Relaxed surfaces of CuMn3Po4 (I-42m)

Miller indices refer to the conventional cell with roughly a = 6.4 Å, c = 12.8 Å. A slab's termination, or an adsorbate's site, needn't be the most stable one. Unless it was free, the lattice is the bulk crystal's, which may come from another functional.

A (112) slab (3 Cu, 9 Mn and 12 Po atoms, net moment 42 μB), relaxed in r2SCAN with the first 8 atoms held:
24
Lattice="7.8497 0 0 0 9.0416 0 0 0 22.7207" pbc="T T F"
Po 5.26 4.521 10.846
Po 5.158 0 10.991
Po 1.377 2.172 10.984
Po 1.377 6.87 10.984
Cu 2.642 0 11.875
Mn 6.567 2.26 11.875
Mn 2.642 4.521 11.875
Mn 6.567 6.781 11.875
Po 0.015 0 7.032
Po 4.023 2.344 7.234
Po 4.023 6.698 7.234
Po 7.834 4.521 7.599
Mn 5.256 0 8.063
Mn 1.397 2.175 8.093
Cu 5.247 4.521 8.138
Mn 1.397 6.866 8.093
Mn 0.215 0 13.445
Mn 3.914 2.153 13.482
Mn 3.914 6.889 13.482
Cu 0.042 4.521 14.163
Po 6.598 2.241 14.637
Po 2.667 4.521 14.644
Po 6.598 6.801 14.637
Po 2.677 0 14.773

A (111) slab (5 Cu, 15 Mn and 20 Po atoms, net moment 70 μB), relaxed in r2SCAN with the first 16 atoms held:
40
Lattice="9.0416 0 0 -4.5208 13.6072 0 0 0 24.5295" pbc="T T F"
Po 2.172 3.091 10.469
Po 6.87 3.091 10.469
Cu 0 4.551 10.983
Mn 4.521 4.551 10.983
Po 0 12.843 11.414
Po 4.521 12.784 11.581
Mn 2.26 0.773 12.049
Mn 6.781 0.773 12.049
Po -2.349 9.144 12.601
Po 2.349 9.144 12.601
Mn 0 10.603 13.115
Cu 4.521 10.603 13.115
Po 0 5.289 13.546
Po 4.521 5.23 13.713
Mn -2.26 6.826 14.181
Mn 2.26 6.826 14.181
Po 4.521 0.988 7.279
Po 0 0.709 7.361
Po -2.095 10.707 8.203
Po 2.095 10.707 8.203
Mn 4.521 11.894 8.715
Cu 0 12.337 8.678
Mn 2.348 0.416 8.852
Mn 6.693 0.416 8.852
Po 4.521 6.768 9.227
Po 0 6.847 9.631
Mn -2.311 8.401 9.828
Mn 2.311 8.401 9.828
Mn 0 2.594 12.918
Cu 4.521 2.563 14.097
Mn -2.385 12.286 14.321
Mn 2.385 12.286 14.321
Po 2.166 1.554 14.7
Po 6.876 1.554 14.7
Mn 4.521 8.778 15.324
Po 0 11.526 15.745
Po 4.521 11.494 15.911
Cu 0 8.88 16.019
Po -2.271 7.794 16.731
Po 2.271 7.794 16.731

A (110) slab (3 Cu, 9 Mn and 12 Po atoms, net moment 42 μB), relaxed in r2SCAN with the first 8 atoms held:
24
Lattice="7.8497 0 0 -2.6424 7.3916 0 0 0 25.6906" pbc="T T F"
Po 3.869 2.805 11.671
Mn 3.925 0 11.759
Mn -1.321 3.696 11.759
Po -1.377 6.5 11.848
Cu 0 0 14.02
Po -0.014 2.667 14.02
Mn 2.604 3.696 14.02
Po 2.691 6.507 14.02
Po 3.721 2.909 6.928
Po -1.476 6.57 7.175
Mn 3.31 0.574 8.303
Mn 5.781 4.082 8.303
Cu 2.8 3.557 9.292
Mn 7.778 0.051 9.497
Po 0.133 2.852 9.531
Po 2.567 6.306 9.531
Po -1.259 6.417 16.06
Po 3.94 2.754 16.29
Mn -1.222 3.633 16.398
Mn 1.375 7.319 16.398
Mn 7.375 0.335 17.629
Cu 2.134 4.027 17.707
Po 0.044 2.819 18.696
Po 2.567 6.401 18.696

A (102) slab (5 Cu, 15 Mn and 20 Po atoms, net moment 70 μB), relaxed in r2SCAN with the first 8 atoms held:
40
Lattice="6.3934 0 0 0 18.1168 0 0 0 23.5274" pbc="T T F"
Po 1.536 13.617 11.679
Po 1.661 0.11 11.759
Cu 3.197 2.29 11.764
Po 1.661 4.47 11.768
Mn 3.197 6.819 11.764
Po 1.536 9.08 11.848
Mn 3.197 11.348 11.764
Mn 3.197 15.877 11.764
Po 1.281 13.796 6.924
Po 1.445 0.194 7.056
Po 1.557 4.843 7.113
Po 1.643 9.42 7.304
Mn 2.558 15.956 8.037
Cu 2.42 7.089 8.104
Mn 2.542 2.492 8.169
Mn 2.164 11.836 8.626
Cu 0.205 13.676 9.323
Mn 0.007 0.086 9.436
Mn 0.066 4.739 9.425
Po 4.698 6.938 9.426
Mn 6.348 9.193 9.453
Po 4.829 11.571 9.498
Po 4.9 15.822 9.544
Po 4.858 2.42 9.681
Po 4.858 2.16 13.847
Po 4.9 6.874 13.983
Po 4.829 11.125 14.029
Mn 0.007 4.493 14.091
Mn 6.348 13.503 14.074
Po 4.698 15.758 14.101
Mn 0.066 17.957 14.103
Cu 0.205 9.02 14.204
Mn 2.164 10.861 14.902
Mn 2.542 2.088 15.358
Cu 2.42 15.608 15.423
Mn 2.558 6.74 15.49
Po 1.643 13.277 16.224
Po 1.557 17.854 16.414
Po 1.445 4.385 16.471
Po 1.281 8.901 16.603
